Relaxed structures from a DFT study of Sc in place of Ga paired with a vacancy of N at the 180° domain wall on (21-30) in wurtzite GaN

They can include metastable forms and reference structures, such as a clean host or a free molecule. Learned potentials proposed many of the starting structures, and made any amorphous part.

The defect with the wall at one place (Ga107N107Sc, charge +1), relaxed in r2SCAN+rVV10:
215
Lattice="10.3488 0 0 0 8.4054 0 -0.0001 2.9988 28.1843" pbc="T T T"
N 2.787 0.243 0.393
N 7.961 0.243 0.393
Ga 4.762 0.259 0.398
Ga 9.936 0.259 0.398
N 0.199 2.028 0.745
Ga 2.175 2.011 0.743
N 5.373 2.029 0.744
Ga 7.349 2.012 0.743
N 2.783 5.655 1.443
Ga 4.762 5.66 1.45
N 7.957 5.655 1.444
Ga 9.936 5.659 1.45
Ga 2.153 7.44 1.744
Ga 7.328 7.441 1.746
N 0.215 7.449 1.761
N 5.389 7.449 1.761
Ga 4.739 2.648 2.446
Ga 9.914 2.647 2.446
N 2.798 2.649 2.456
N 7.972 2.649 2.458
N 0.212 4.439 2.804
Ga 2.155 4.444 2.789
N 5.386 4.44 2.804
Ga 7.329 4.445 2.79
N 2.794 8.049 3.489
N 7.968 8.049 3.491
Ga 4.74 8.053 3.49
Ga 9.914 8.052 3.489
N 0.207 1.444 3.84
Ga 2.155 1.441 3.832
N 5.382 1.445 3.84
Ga 7.329 1.441 3.834
N 2.794 5.043 4.533
Ga 4.741 5.045 4.529
N 7.969 5.043 4.535
Ga 9.915 5.044 4.529
N 0.208 6.845 4.874
Ga 2.158 6.845 4.863
N 5.382 6.846 4.876
Ga 7.331 6.846 4.866
N 2.795 2.043 5.57
Ga 4.744 2.043 5.563
N 7.969 2.043 5.574
Ga 9.917 2.042 5.562
N 0.208 3.841 5.919
Ga 2.156 3.843 5.907
N 5.382 3.843 5.919
Ga 7.33 3.844 5.909
N 2.795 7.445 6.607
Ga 4.744 7.446 6.599
N 7.969 7.446 6.611
Ga 9.917 7.444 6.596
Ga 2.158 0.84 6.941
Ga 7.329 0.84 6.947
N 0.208 0.839 6.958
N 5.382 0.841 6.958
Ga 4.742 4.444 7.641
Ga 9.916 4.441 7.639
N 2.794 4.442 7.65
N 7.969 4.442 7.654
N 0.209 6.241 7.99
Ga 2.158 6.242 7.978
N 5.38 6.245 7.996
Ga 7.327 6.243 7.982
N 2.795 1.441 8.684
Ga 4.745 1.443 8.678
N 7.967 1.441 8.695
Ga 9.912 1.445 8.671
N 0.206 3.239 9.041
Ga 2.157 3.24 9.021
N 5.379 3.243 9.038
Ga 7.326 3.244 9.027
N 2.794 6.843 9.724
Ga 4.745 6.845 9.718
N 7.967 6.844 9.728
Ga 9.911 6.835 9.701
Ga 2.16 8.642 10.045
N 0.208 8.634 10.069
N 5.38 8.647 10.081
Ga 7.328 8.642 10.064
N 2.79 3.837 10.767
Ga 4.743 3.841 10.761
N 7.965 3.844 10.774
Ga 9.906 3.828 10.758
N 0.207 5.638 11.105
Ga 2.158 5.635 11.088
N 5.379 5.645 11.118
Ga 7.327 5.648 11.105
N 7.976 9.241 11.823
Ga 9.922 9.228 11.771
N 2.775 9.252 11.794
Ga 4.74 9.253 11.801
Ga 2.15 2.652 12.15
N 0.196 2.621 12.176
N 5.375 2.643 12.157
Ga 7.323 2.651 12.153
N 2.776 6.239 12.833
Ga 4.738 6.245 12.841
N 7.975 6.267 12.848
Ga 9.924 6.276 12.8
Ga 2.173 8.029 13.138
Ga 7.284 8.05 13.194
N 5.342 8.05 13.199
N 2.789 3.265 13.877
Ga 4.736 3.254 13.892
N 7.955 3.262 13.886
Ga 9.891 3.295 13.893
N 0.197 5.106 14.222
Ga 2.145 5.055 14.245
N 5.378 5.052 14.23
Ga 7.32 5.057 14.248
N 2.705 8.645 14.905
Sc 9.988 8.642 14.867
Ga 4.705 8.659 14.942
N 7.936 8.651 14.921
Ga 7.321 2.039 15.244
N 5.329 2.039 15.252
N 0.193 2.132 15.262
Ga 2.176 2.077 15.254
N 2.78 5.659 15.945
Ga 4.757 5.68 15.953
N 7.942 5.667 15.954
Ga 9.916 5.67 15.978
Ga 2.175 7.417 16.333
Ga 7.323 7.44 16.302
N 5.336 7.463 16.3
N 0.197 7.42 16.359
N 2.245 2.646 17.095
N 7.399 2.642 17.079
Ga 0.271 2.681 17.129
Ga 5.425 2.662 17.105
N 4.826 4.439 17.436
Ga 2.854 4.419 17.455
Ga 8.006 4.411 17.452
N 9.983 4.436 17.453
N 2.251 8.063 18.146
N 7.407 8.056 18.131
Ga 0.274 8.061 18.194
Ga 5.427 8.066 18.16
Ga 8.039 9.843 18.449
Ga 2.875 9.848 18.466
N 4.809 9.856 18.46
N 9.982 9.853 18.457
Ga 0.279 5.058 19.165
N 2.221 5.056 19.151
Ga 5.456 5.053 19.157
N 7.396 5.053 19.153
Ga 2.871 6.848 19.51
N 4.811 6.844 19.503
N 9.98 6.845 19.518
Ga 8.037 6.851 19.499
Ga 0.279 10.458 20.208
N 2.227 10.455 20.19
Ga 5.459 10.458 20.205
N 7.405 10.452 20.182
Ga 2.866 3.847 20.546
Ga 8.041 3.845 20.544
N 4.814 3.85 20.534
N 9.989 3.851 20.538
N 2.227 7.449 21.233
N 7.402 7.449 21.229
Ga 5.456 7.451 21.244
Ga 0.28 7.45 21.255
Ga 2.865 9.251 21.582
N 4.815 9.252 21.574
Ga 8.039 9.251 21.579
N 9.989 9.252 21.578
Ga 0.278 4.447 22.279
N 2.227 4.449 22.268
Ga 5.453 4.447 22.275
N 7.401 4.448 22.267
Ga 2.867 6.248 22.624
N 4.815 6.247 22.616
Ga 8.039 6.248 22.621
N 9.988 6.245 22.622
N 7.402 9.85 23.308
Ga 0.278 9.851 23.32
N 2.228 9.851 23.311
Ga 5.452 9.85 23.317
Ga 2.869 3.246 23.655
N 4.816 3.247 23.653
Ga 8.043 3.245 23.654
N 9.989 3.247 23.655
N 7.403 6.845 24.348
Ga 0.281 6.849 24.356
N 2.228 6.845 24.35
Ga 5.455 6.849 24.352
Ga 2.87 8.644 24.694
N 4.817 8.647 24.696
Ga 8.044 8.643 24.692
N 9.991 8.647 24.697
Ga 0.281 3.845 25.395
Ga 5.456 3.845 25.393
N 2.224 3.851 25.383
N 7.399 3.851 25.382
Ga 2.871 5.643 25.74
N 4.813 5.641 25.731
Ga 8.045 5.643 25.739
N 9.987 5.641 25.733
N 2.222 9.246 26.426
N 7.396 9.246 26.425
Ga 0.283 9.255 26.439
Ga 5.458 9.255 26.438
Ga 2.849 11.036 26.733
N 4.829 11.04 26.743
Ga 8.024 11.036 26.733
N 10.003 11.04 26.744
Ga 0.262 6.279 27.443
N 2.238 6.261 27.444
Ga 5.437 6.279 27.441
N 7.412 6.261 27.444
Ga 2.85 8.031 27.786
N 4.825 8.048 27.793
Ga 8.024 8.032 27.786
N 9.999 8.047 27.794

The defect with the wall at one place (Ga107N107Sc, charge +1), relaxed in r2SCAN+rVV10:
215
Lattice="10.3488 0 0 0 8.4054 0 -0.0001 2.9988 28.1843" pbc="T T T"
N 2.787 0.242 0.393
N 7.961 0.243 0.394
Ga 4.762 0.259 0.398
Ga 9.936 0.259 0.399
N 0.199 2.029 0.744
Ga 2.175 2.011 0.742
N 5.374 2.029 0.743
Ga 7.349 2.012 0.743
N 2.783 5.655 1.444
N 7.957 5.655 1.444
Ga 4.762 5.659 1.45
Ga 9.937 5.659 1.451
Ga 2.154 7.44 1.745
Ga 7.328 7.44 1.746
N 0.215 7.449 1.761
N 5.39 7.449 1.761
Ga 4.74 2.647 2.445
Ga 9.914 2.647 2.446
N 2.799 2.649 2.456
N 7.973 2.648 2.458
N 0.212 4.439 2.805
Ga 2.155 4.444 2.789
N 5.387 4.439 2.805
Ga 7.33 4.444 2.791
N 2.794 8.049 3.49
N 7.969 8.049 3.491
Ga 4.741 8.052 3.49
Ga 9.915 8.051 3.49
N 0.208 1.444 3.84
Ga 2.156 1.44 3.832
N 5.382 1.445 3.839
Ga 7.33 1.441 3.834
N 2.795 5.043 4.533
Ga 4.742 5.044 4.53
N 7.969 5.043 4.535
Ga 9.916 5.043 4.53
N 0.208 6.844 4.875
Ga 2.158 6.845 4.864
N 5.383 6.845 4.876
Ga 7.332 6.845 4.867
N 2.796 2.043 5.57
Ga 4.744 2.043 5.563
N 7.97 2.042 5.574
Ga 9.918 2.041 5.562
N 0.208 3.84 5.92
Ga 2.157 3.842 5.907
N 5.383 3.842 5.92
Ga 7.331 3.843 5.91
N 2.796 7.444 6.608
Ga 4.744 7.445 6.6
N 7.97 7.444 6.612
Ga 9.918 7.443 6.597
Ga 2.158 0.839 6.941
Ga 7.33 0.839 6.947
N 0.208 0.838 6.958
N 5.383 0.84 6.958
Ga 4.743 4.443 7.642
Ga 9.917 4.439 7.64
N 2.795 4.44 7.651
N 7.969 4.441 7.655
N 0.21 6.239 7.991
Ga 2.159 6.241 7.978
N 5.381 6.244 7.997
Ga 7.329 6.242 7.983
N 2.796 1.441 8.684
Ga 4.746 1.442 8.678
N 7.968 1.44 8.695
Ga 9.913 1.443 8.671
N 0.207 3.237 9.042
Ga 2.158 3.239 9.023
N 5.38 3.242 9.039
Ga 7.327 3.242 9.029
N 2.795 6.841 9.725
Ga 4.746 6.843 9.719
N 7.968 6.842 9.729
Ga 9.912 6.832 9.702
Ga 2.16 8.641 10.043
N 0.21 8.631 10.068
N 5.381 8.646 10.079
Ga 7.329 8.641 10.064
N 2.791 3.836 10.768
Ga 4.744 3.841 10.762
N 7.965 3.842 10.776
Ga 9.907 3.826 10.76
N 0.207 5.636 11.107
Ga 2.159 5.634 11.089
N 5.379 5.645 11.12
Ga 7.328 5.646 11.106
N 7.978 9.24 11.821
Ga 9.924 9.222 11.771
N 2.776 9.251 11.791
Ga 4.74 9.252 11.796
N 0.197 2.616 12.178
N 5.377 2.64 12.158
Ga 7.326 2.649 12.16
Ga 2.153 2.651 12.155
N 2.776 6.24 12.836
Ga 4.739 6.242 12.846
Ga 9.924 6.267 12.804
N 7.974 6.269 12.851
Ga 2.172 8.033 13.136
N 5.343 8.053 13.195
Ga 7.285 8.054 13.194
N 2.785 3.258 13.881
Ga 4.736 3.255 13.887
N 7.951 3.255 13.893
Ga 9.892 3.293 13.89
N 0.191 5.107 14.231
Ga 2.144 5.052 14.239
N 5.371 5.055 14.237
Ga 7.318 5.055 14.242
Sc 9.988 8.634 14.856
N 2.7 8.653 14.9
Ga 4.706 8.654 14.934
N 7.934 8.659 14.919
N 5.351 2.042 15.273
N 0.211 2.134 15.286
Ga 2.148 2.089 15.293
Ga 7.3 2.05 15.291
N 2.788 5.643 15.968
Ga 9.891 5.646 16.016
Ga 4.729 5.656 15.99
N 7.955 5.652 15.972
N 0.188 7.415 16.346
Ga 2.172 7.423 16.317
Ga 7.32 7.444 16.287
N 5.327 7.454 16.289
N 2.781 2.665 16.996
Ga 4.756 2.685 17.002
N 7.944 2.662 16.99
Ga 9.919 2.695 17.019
Ga 7.335 4.434 17.346
N 5.363 4.456 17.34
Ga 2.164 4.435 17.351
N 0.188 4.455 17.359
N 7.399 8.047 18.12
N 2.243 8.056 18.134
Ga 5.424 8.07 18.145
Ga 0.269 8.065 18.179
Ga 2.851 9.826 18.497
N 4.825 9.844 18.479
Ga 8.013 9.815 18.489
N 9.992 9.837 18.481
Ga 0.26 5.069 19.21
N 2.239 5.061 19.178
Ga 5.433 5.064 19.198
N 7.413 5.057 19.175
Ga 2.871 6.844 19.502
Ga 8.036 6.844 19.492
N 4.807 6.854 19.498
N 9.976 6.854 19.514
Ga 0.279 10.458 20.199
N 2.221 10.459 20.194
Ga 5.457 10.458 20.197
N 7.398 10.456 20.191
Ga 2.867 3.85 20.54
N 4.809 3.844 20.538
Ga 8.04 3.848 20.537
N 9.983 3.844 20.542
N 2.227 7.454 21.228
Ga 5.456 7.457 21.242
N 7.402 7.453 21.224
Ga 0.28 7.457 21.253
Ga 8.04 9.25 21.585
Ga 2.866 9.251 21.586
N 4.814 9.255 21.576
N 9.989 9.256 21.579
Ga 0.28 4.447 22.283
N 2.227 4.448 22.268
Ga 5.455 4.448 22.279
N 7.402 4.447 22.267
Ga 2.865 6.249 22.619
N 4.815 6.249 22.612
Ga 8.038 6.248 22.616
N 9.988 6.247 22.618
Ga 0.278 9.852 23.32
N 2.228 9.852 23.312
Ga 5.452 9.852 23.318
N 7.402 9.852 23.311
Ga 2.869 3.248 23.655
N 4.815 3.248 23.654
Ga 8.042 3.247 23.654
N 9.989 3.248 23.657
N 2.228 6.846 24.347
N 7.403 6.846 24.346
Ga 5.455 6.85 24.35
Ga 0.28 6.85 24.353
Ga 2.87 8.644 24.694
N 4.817 8.647 24.696
Ga 8.044 8.644 24.693
N 9.991 8.647 24.698
Ga 0.282 3.846 25.396
Ga 5.456 3.846 25.395
N 2.224 3.852 25.384
N 7.399 3.851 25.383
Ga 2.871 5.644 25.738
N 4.813 5.642 25.73
Ga 8.045 5.644 25.737
N 9.987 5.642 25.732
N 2.222 9.246 26.426
N 7.396 9.246 26.426
Ga 0.283 9.255 26.439
Ga 5.458 9.255 26.438
Ga 2.85 11.036 26.733
N 4.829 11.04 26.743
Ga 8.024 11.036 26.734
N 10.003 11.04 26.744
Ga 0.262 6.279 27.442
N 2.238 6.261 27.443
Ga 5.437 6.279 27.441
N 7.413 6.261 27.443
Ga 2.85 8.032 27.786
N 4.825 8.048 27.794
Ga 8.024 8.032 27.786
N 9.999 8.048 27.794
